Relaxed structures: amorphous Y39Hf31Zr30 oxide

A learned potential made each cell by melting and quenching, and DFT then relaxed it at 0 K.

A cell of the glass, with its volume free (Hf11O65Y14Zr11), relaxed in r2SCAN+rVV10:
101
Lattice="10.9709 0 0 0 10.9709 0 0 0 10.9709" pbc="T T T"
Zr 1.85 2.798 0.011
O 6.452 10.406 0.045
O 2.324 7.934 0.231
O 3.83 2.509 0.336
Hf 5.013 0.875 0.536
O 7.723 7.684 0.548
Hf 8.057 0.761 0.599
O 4.843 6.405 0.682
O 1.2 0.768 0.781
O 7.225 4.78 0.871
O 9.353 2.183 1.048
Y 5.149 4.205 0.974
Zr 9.467 8.671 1.115
O 9.808 5.192 1.193
Y 5.814 8.486 1.295
Hf 2.401 10.056 1.281
O 1.11 3.549 1.599
O 0.417 9.311 1.697
Zr 3.242 6.718 1.857
O 6.577 1.088 2.013
O 1.196 6.357 2.022
O 3.906 0.325 2.057
O 3.645 8.685 2.234
O 8.8 10.572 2.236
O 3.917 4.862 2.627
Y 8.148 5.803 2.604
Y 10.913 0.38 2.914
O 6.278 6.929 2.919
Zr 0.388 4.689 3.004
O 9.397 7.68 2.963
O 5.995 9.537 3.224
O 1.907 10.424 3.402
Y 1.18 8.192 3.645
Zr 7.268 0.035 3.723
O 0.144 2.358 3.938
O 9.554 4.6 3.858
O 3.006 6.975 3.92
Y 3.982 10.578 4.171
O 7.293 3.35 4.327
O 1.735 4.476 4.475
Hf 3.658 5.188 4.612
Hf 6.303 7.896 4.614
O 5.703 0.874 4.725
O 10.682 9.653 4.661
O 8.686 0.946 4.921
Zr 9.316 2.868 4.876
O 0.12 6.667 4.856
O 7.81 9.288 5.013
O 4.031 3.247 5.137
Zr 9.439 8.032 5.068
O 7.908 6.596 5.335
O 4.799 8.99 5.423
O 5.135 6.424 5.513
Zr 5.923 2.735 5.585
Y 1.774 2.629 5.685
O 1.964 8.249 6.139
O 2.534 0.565 6.193
O 2.849 5.804 6.486
O 10.793 1.969 6.564
Hf 3.847 7.665 6.56
Y 0.809 10.043 6.6
O 8.759 3.384 6.745
Hf 0.776 6.365 6.819
O 10.328 8.001 6.945
O 6.181 4.293 7.055
Zr 7.919 5.366 7.11
O 6.562 1.71 7.247
Y 8.587 0.814 7.277
O 1.347 4.194 7.454
O 10.028 5.414 7.481
O 4.139 9.469 7.928
O 10.129 10.422 7.942
O 3.898 2.976 8.029
Zr 10.484 3.401 8.085
O 7.581 7.012 8.228
O 7.475 9.993 8.164
Y 3.152 0.758 8.328
O 4.163 6.797 8.427
Hf 3.24 4.883 8.456
O 1.598 6.879 8.681
Y 9.114 8.569 8.727
Zr 5.994 2.952 8.795
O 1.674 9.936 8.818
O 9.362 1.876 9.149
Hf 5.775 9.99 9.075
O 1.36 1.907 9.166
O 7.807 4.397 9.164
O 5.138 0.957 9.287
Hf 2.997 8.39 9.41
O 5.055 4.568 9.688
Y 0.004 0.282 9.787
Y 6.368 6.354 9.936
O 10.691 4.096 10.015
O 5.235 8.34 10.051
O 2.393 4.706 10.281
O 10.258 7.779 10.447
O 3.62 10.383 10.603
O 6.786 2.292 10.708
O 9.194 10.246 10.664
Y 0.571 6.072 10.759
Hf 8.836 3.812 10.932

A cell of the glass, with its volume free (Hf11O65Y14Zr11), relaxed in r2SCAN+rVV10:
101
Lattice="10.996 0 0 0 10.996 0 0 0 10.996" pbc="T T T"
Zr 2.038 0.675 0.038
Zr 2.366 4.634 0.122
Zr 10.299 3.091 0.165
O 5.635 3.479 0.155
O 1.156 6.349 0.298
O 4.195 5.77 0.494
O 1.268 10.019 0.839
O 7.193 6.34 0.861
O 6.673 10.849 0.934
O 9.433 10.156 0.97
Zr 0.603 8.208 1.178
Y 7.85 8.585 1.27
O 9.743 7.446 1.432
O 9.223 1.681 1.492
O 10.988 4.179 1.749
Hf 4.228 7.371 1.687
O 1.36 1.509 1.753
O 7.637 3.832 1.854
O 2.804 4.362 2.098
Y 9.161 5.536 2.164
O 4.642 1.86 2.251
O 2.395 7.716 2.311
Hf 5.257 0.001 2.395
Y 5.229 4.001 2.394
O 5.638 8.7 2.385
Y 10.792 0.138 2.516
Zr 8.077 2.163 3.226
O 5.058 6.182 3.183
O 0.176 9.009 3.158
O 3.49 10.476 3.17
Hf 1.234 4.752 3.269
Y 2.823 1.693 3.597
O 7.934 9.1 3.637
O 6.689 0.613 3.65
O 7.943 6.52 3.76
O 10.598 5.913 3.945
O 1.222 3.097 4.205
O 6.69 3.319 4.237
Zr 6.3 7.721 4.159
O 9.27 0.729 4.319
O 9.428 3.277 4.262
O 4.137 3.819 4.299
Y 2.153 9.059 4.333
O 0.995 0.519 4.525
Y 9.667 8.053 4.55
O 2.046 5.777 4.876
O 4.113 7.727 5.005
Y 8.085 4.743 5.137
Hf 4.018 5.635 5.118
Zr 7.653 10.603 5.273
O 3.957 1.325 5.439
Zr 10.927 2.071 5.415
O 6.06 9.289 5.487
O 6.228 6.193 5.813
O 0.607 7.96 5.823
Y 5.281 2.821 6.031
Zr 0.215 5.933 6.095
O 9.166 6.243 6.32
O 8.65 9.199 6.295
O 2.812 9.51 6.431
O 7.009 1.144 6.543
O 0.397 4.003 6.477
O 3.959 4.638 6.796
Hf 4.644 8.617 6.849
O 1.312 1.733 7.147
O 9.723 1.85 7.132
Y 3.187 0.505 7.237
O 7.461 3.92 7.259
O 10.838 9.947 7.635
Zr 7.301 6.116 7.707
Y 2.196 3.81 7.898
Y 1.432 8.516 7.947
O 4.882 10.263 7.925
O 0.772 6.274 8.039
Hf 7.955 2.004 8.083
O 4.201 2.328 8.156
O 3.46 7.575 8.191
O 6.039 7.679 8.208
Hf 0.04 0.711 8.393
Y 9.079 9.003 8.508
O 8.814 6.75 8.874
O 9.01 0.311 8.987
O 1.881 10.877 9.062
O 3.18 5.134 9.344
O 6.245 5.322 9.268
O 6.529 1.141 9.498
Hf 4.585 6.557 9.525
Zr 10.673 6.179 9.764
O 0.63 4.155 9.871
O 10.964 8.198 9.859
Y 5.599 9.925 9.888
Hf 4.773 2.101 10.062
O 8.487 2.74 10.089
O 7.679 9.385 10.153
O 0.106 1.417 10.311
O 2.811 2.661 10.522
O 4.594 8.178 10.812
O 4.137 0.342 10.919
Hf 8.323 0.461 10.93
Hf 7.303 4.62 10.889
O 9.353 4.979 10.897

A cell of the glass, with its volume free (Hf11O63Y14Zr10), relaxed in r2SCAN+rVV10:
98
Lattice="10.8388 0 0 0 10.8388 0 0 0 10.8388" pbc="T T T"
O 6.433 9.714 0.279
Y 9.31 1.757 0.421
Hf 9.678 9.298 0.384
Zr 4.591 10.493 0.376
O 3.079 9.265 0.462
Hf 0.74 6.054 0.649
Zr 2.088 2.509 0.795
Y 5.647 3.003 0.891
O 2.727 6.516 1.008
Y 6.279 7.448 0.982
O 5.014 5.296 1.099
O 9.636 5.446 1.355
O 8.522 8.007 1.353
O 8.856 10.769 1.608
O 0.39 9.822 1.715
O 1.519 4.414 1.831
O 4.964 0.925 1.931
O 7.377 2.142 2.129
O 3.746 3.187 2.277
Y 2.154 8.707 2.258
O 10.194 2.649 2.379
O 0.467 7.117 2.436
O 5.308 8.913 2.434
Hf 3.456 5.288 2.527
Y 6.888 10.676 2.625
O 1.77 1.647 2.661
O 7.177 6.297 2.887
Hf 9.112 6.772 2.89
Hf 3.779 1.464 3.574
Hf 8.646 2.547 3.57
Zr 1.004 3.315 3.608
O 3.18 7.21 3.644
Y 10.291 10.252 3.658
O 3.352 10.357 3.735
O 4.684 4.923 4.111
O 9.024 8.501 4.084
O 8.369 0.72 4.309
O 7.982 4.149 4.416
O 2.085 4.954 4.361
O 10.182 5.732 4.39
Zr 4.6 8.757 4.373
O 1.113 8.892 4.396
Zr 1.071 6.754 4.481
O 5.464 1.734 4.609
Zr 6.479 5.483 4.727
O 6.272 9.984 4.842
O 2.54 2.48 5.003
O 10.539 2.828 5.064
O 5.807 7.356 5.17
O 0.337 0.132 5.691
Hf 6.841 0.984 5.867
Y 7.633 8.491 5.882
Y 3.671 4.564 6.137
O 3.63 8.978 6.24
Y 9.224 4.404 6.312
O 7.954 6.303 6.268
Zr 1.187 1.774 6.439
O 1.216 7.324 6.356
Hf 1.595 9.381 6.395
O 5.806 4.522 6.461
O 7.939 2.48 6.662
O 8.072 10.451 6.978
O 0.25 4.967 7.302
O 2.206 0.349 7.561
O 5.778 1.303 7.572
O 2.491 3.181 7.662
O 6.273 8.348 7.743
O 4.083 6.154 7.795
O 0.023 9.324 7.788
O 10.718 2.128 7.938
Y 6.494 6.03 8.033
Hf 4.235 8.238 8.116
Hf 9.691 0.101 8.221
O 8.223 4.495 8.387
Y 0.476 7.059 8.377
O 2.261 8.389 8.422
Zr 7.036 2.794 8.591
Y 3.858 1.622 8.716
Hf 0.894 3.884 8.813
Y 6.743 10.254 8.966
O 4.422 10.094 9.083
O 8.233 1.227 9.232
O 5.546 4.199 9.258
O 8.756 9.446 9.409
O 1.933 5.563 9.562
O 10.444 5.421 9.75
Y 1.687 9.96 9.784
O 4.847 7.318 9.947
Zr 3.953 5.506 10.015
O 10.593 0.179 10.115
O 7.388 6.524 10.09
O 5.574 1.449 10.162
O 3.337 3.451 10.402
Zr 8.603 5.099 10.438
O 0.337 7.939 10.545
O 2.787 0.908 10.574
O 0.403 2.923 10.574
O 7.736 3.316 10.691

A cell of the glass, with its volume free (Hf11O65Y14Zr11), relaxed in r2SCAN+rVV10:
101
Lattice="10.8905 0 0 0 10.8905 0 0 0 10.8905" pbc="T T T"
O 6.348 4.014 0.137
O 2.624 10.605 0.216
O 3.761 3.43 0.442
Hf 9.615 7.973 0.356
O 0.369 9.273 0.849
Y 7.711 0.08 0.857
O 8.062 6.572 0.897
Hf 8.034 4.573 1.099
O 8.415 2.406 1.238
O 0.11 6.74 1.186
Y 2.219 8.01 1.234
O 5.49 0.58 1.314
O 4.287 8.931 1.463
Hf 0.946 0.135 1.723
O 1.097 4.36 1.693
O 4.839 6.068 1.742
O 2.57 1.65 1.787
Y 6.345 7.831 1.829
O 8.413 8.962 1.782
Y 5.38 2.806 2.005
O 9.786 0.259 2.057
O 6.769 4.337 2.74
O 9.415 4.363 2.739
Hf 1.917 3.155 3.044
Hf 0.15 5.815 3
O 7.62 0.772 3.138
Hf 9.177 2.159 3.147
O 2.085 10.027 3.136
O 0.372 1.78 3.166
O 1.785 7.07 3.23
Y 4.356 10.496 3.216
O 6.401 9.434 3.356
O 3.785 3.963 3.462
Zr 8.784 9.912 3.54
Zr 4.54 5.878 3.901
O 5.171 1.737 3.979
O 6.415 6.783 4.021
O 9.578 6.823 3.954
O 4.197 8.06 4.208
O 0.894 4.456 4.41
Y 8.002 5.241 4.4
O 10.636 9.368 4.433
O 2.568 1.796 4.599
Zr 0.751 0.411 4.835
O 9.453 0.741 4.799
O 8.208 3.025 4.772
Zr 2.26 8.214 4.977
Y 6.742 0.906 5.236
Hf 6.078 8.458 5.239
O 8.032 9.114 5.315
Hf 4.106 2.88 5.382
O 3.074 6.035 5.363
O 5.125 10.219 5.515
O 5.412 4.627 5.57
O 2.09 10.189 5.791
O 0.71 7.143 5.934
Zr 9.766 8.031 5.902
O 0.43 1.805 6.157
Zr 1.476 5.249 6.297
O 8.702 6.378 6.396
Y 9.274 2.543 6.571
O 2.627 3.522 6.73
O 4.988 1.719 6.762
O 5.752 7.309 6.873
O 3.075 8.291 6.91
O 7.675 1.219 7.175
Y 3.735 10.542 7.233
O 10.729 4.107 7.381
O 10.092 9.435 7.445
Zr 5.983 5.325 7.56
O 7.544 3.958 7.696
Zr 1.267 2.47 7.825
O 7.055 9.552 7.773
O 1.774 5.828 8.25
Zr 8.631 10.63 8.293
O 10.193 1.321 8.419
Y 9.143 5.524 8.406
O 2.142 0.782 8.513
Y 6.167 2.285 8.693
O 4.912 4.156 8.737
Zr 2.99 7.359 8.661
O 7.272 6.441 8.872
Hf 6.243 8.153 8.862
O 4.442 9.243 8.935
O 4.831 6.619 9.257
Y 0.639 10.136 9.467
O 10.177 6.985 9.6
O 4.478 1.166 9.72
O 1.39 3.218 9.736
O 7.787 1.125 9.805
O 1.862 8.442 9.771
O 9.264 9.774 10.101
Y 9.762 2.255 10.35
O 9.485 4.374 10.408
Y 0.834 5.309 10.454
Hf 2.689 1.83 10.607
Hf 4.57 5.144 10.746
O 6.455 9.101 10.703
O 2.795 6.21 10.803
Zr 4.597 10.228 10.774
O 0.606 1.095 10.873

A cell of the glass, with its volume free (Hf11O65Y14Zr11), relaxed in r2SCAN+rVV10:
101
Lattice="10.8763 0 0 0 10.8763 0 0 0 10.8763" pbc="T T T"
O 9.915 10.438 0.121
Y 0.001 8.299 0.195
O 8.719 4.78 0.26
O 4.628 0.1 0.613
O 0.526 2.013 0.67
O 2.056 4.43 0.714
O 1.451 10.069 0.698
O 6.726 2.006 0.933
O 2.083 7.406 0.89
O 7.017 10.424 1.03
Hf 2.402 2.602 1.307
O 5.533 8.253 1.405
O 4.431 2.543 1.455
O 9.245 7.446 1.452
Y 3.358 9.179 1.557
Hf 6.142 3.84 1.947
Zr 0.09 0.283 1.978
O 8.998 0.996 1.97
O 6.786 5.861 2.034
Hf 8.886 5.562 2.11
Hf 5.659 0.753 2.26
O 10.745 4.76 2.327
Y 8.341 9.317 2.282
Y 2.274 5.799 2.452
O 1.985 0.98 2.558
O 8.014 3.647 2.767
O 10.424 9.449 2.972
O 4.619 4.888 3.071
O 4.198 10.585 3.208
O 7.199 0.144 3.529
O 5.855 2.418 3.546
O 2.179 3.52 3.467
O 3.447 7.475 3.528
Y 5.628 7.216 3.656
O 10.512 1.551 3.779
Zr 8.45 1.946 3.83
O 9.133 5.847 4.168
O 7.82 8.448 4.199
O 1.046 6.258 4.282
Hf 1.534 1.687 4.388
Zr 0.025 4.485 4.477
Zr 4.309 3.558 4.591
Y 9.943 7.847 4.835
O 5.352 9.057 4.97
O 9.214 3.332 5.108
O 1.626 10.693 5.144
Hf 3.867 10.486 5.163
O 3.432 1.774 5.288
Zr 7.056 10.078 5.356
O 6.118 6.33 5.788
Y 2.561 6.931 5.783
O 7.823 1.128 5.896
O 0.928 2.86 5.914
O 3.382 4.755 5.934
Y 7.932 5.009 5.926
O 5.802 3.563 6.025
O 9.761 9.668 6.179
O 5.374 0.352 6.266
O 10.563 5.117 6.38
O 0.633 7.848 6.444
O 2.992 9.087 6.384
Hf 0.941 9.841 6.846
O 8.676 6.929 6.906
Zr 6.37 1.992 7.184
O 7.246 9.313 7.222
Y 10.092 2.912 7.394
Y 2.565 2.473 7.494
O 7.928 3.356 7.465
Zr 6.677 7.408 7.525
O 4.593 7.607 7.735
O 2.414 0.304 7.84
Y 4.569 5.131 7.79
O 2.076 6.131 7.905
Zr 10.64 6.435 7.978
O 10.595 0.232 8.072
Zr 9.02 9.765 8.174
O 4.554 2.912 8.336
Hf 3.699 9.492 8.308
O 6.662 5.533 8.521
O 9.653 4.801 8.728
O 0.911 2.846 8.785
O 1.806 8.876 8.834
O 5.015 0.008 9.029
O 9.955 8.25 8.966
O 6.766 2.078 9.26
Zr 7.766 3.984 9.492
O 7.689 10.541 9.478
O 6.78 7.982 9.588
Hf 2.526 6.973 9.723
Y 1.06 0.665 9.82
O 9.278 2.46 9.818
O 4.06 5.774 9.869
O 0.544 6.339 9.972
O 4.027 8.603 10.155
O 2.923 1.867 10.3
Hf 4.941 1.958 10.284
Hf 5.952 9.635 10.424
Y 0.001 4.099 10.591
O 5.997 4.171 10.793
Zr 8.338 1.021 10.866
Y 5.872 6.467 10.858

A cell of the glass, with its volume free (Hf11O65Y14Zr11), relaxed in r2SCAN+rVV10:
101
Lattice="10.8998 0 0 0 10.8998 0 0 0 10.8998" pbc="T T T"
O 10.83 0.133 0.106
O 8.202 0.603 0.232
Hf 6.75 5.754 0.224
Hf 2.576 7.285 0.414
O 4.071 8.679 0.442
Hf 4.343 10.718 0.405
O 4.841 1.839 0.458
O 2.916 5.293 0.471
O 1.315 8.813 0.96
Zr 1.434 1.267 1.087
O 10.89 4.704 1.089
O 6.851 3.548 1.235
Y 10.193 7.075 1.296
O 2.206 3.08 1.38
O 5.323 5.776 1.63
Y 4.506 3.687 1.74
O 8.193 6.031 1.704
O 8.043 9.127 1.669
Y 9.072 3.653 1.803
O 3.029 0.109 2.022
Y 9.687 10.627 1.969
O 5.581 10.775 2.114
O 10.509 2.017 2.172
O 2.222 7.012 2.559
Y 1.468 4.855 2.744
O 0.783 0.002 2.854
O 10.575 8.532 2.983
Zr 1.869 9.165 2.989
Zr 6.812 9.664 3.174
O 10.143 5.924 3.419
Y 4.485 6.76 3.47
O 8.271 0.146 3.619
Hf 4.25 0.674 3.625
O 5.402 2.465 3.631
O 3.572 4.717 3.647
O 6.552 7.753 3.593
O 3.908 9.003 3.588
Hf 7.914 6.125 3.719
O 8.032 4.082 3.846
O 2.885 2.088 3.86
Y 0.821 1.623 4.342
O 1.127 3.844 4.585
Hf 10.61 7.349 4.731
O 6.208 5.583 4.762
O 5.533 10.648 4.921
Hf 6.411 3.535 5.031
O 1.386 8.536 4.992
O 2.689 10.765 5.085
O 9.965 2.393 5.276
Zr 3.075 3.568 5.321
O 8.667 7.387 5.266
Zr 8.723 0.915 5.405
O 4.243 7.216 5.626
Hf 4.208 9.18 5.691
O 10.368 10.449 5.794
O 0.628 6.095 5.93
O 7.231 2.042 6.017
O 4.769 3 6.359
Hf 1.386 10.056 6.469
O 7.771 10.411 6.534
O 1.737 2.311 6.631
Y 0.001 3.987 6.61
Y 6.47 6.843 6.681
O 3.07 4.858 6.857
O 6.632 4.578 7.127
O 5.644 8.984 7.134
Y 2.25 6.799 7.247
O 2.895 8.984 7.214
Zr 9.173 9.262 7.281
Y 5.979 0.611 7.35
O 9.221 5.226 7.443
O 0.145 8.286 7.693
O 3.866 0.613 7.766
O 9.56 2.553 8.01
Zr 4.708 4.337 8.1
O 8.242 7.721 8.056
O 0.933 0.108 8.209
O 4.8 6.36 8.177
Zr 2.401 1.612 8.525
Zr 8.076 3.937 8.546
O 0.711 5.131 8.539
O 6.835 2.077 8.746
Hf 9.973 6.528 8.884
O 9.198 10.443 8.867
Y 4.701 8.403 9.084
O 3.146 3.435 9.193
O 2.575 7.8 9.364
Hf 9.787 1.399 9.674
O 6.108 4.351 9.761
Y 0.752 9.371 9.761
O 5.763 10.394 9.826
O 8.608 5.521 9.945
O 0.733 2.38 10.055
O 6.429 7.516 10.3
O 9.704 8.176 10.309
O 2.603 0.36 10.366
O 8.754 2.968 10.45
Zr 1.373 4.401 10.384
Y 7.762 9.302 10.363
O 0.694 6.553 10.519
Zr 6.767 2.043 10.761
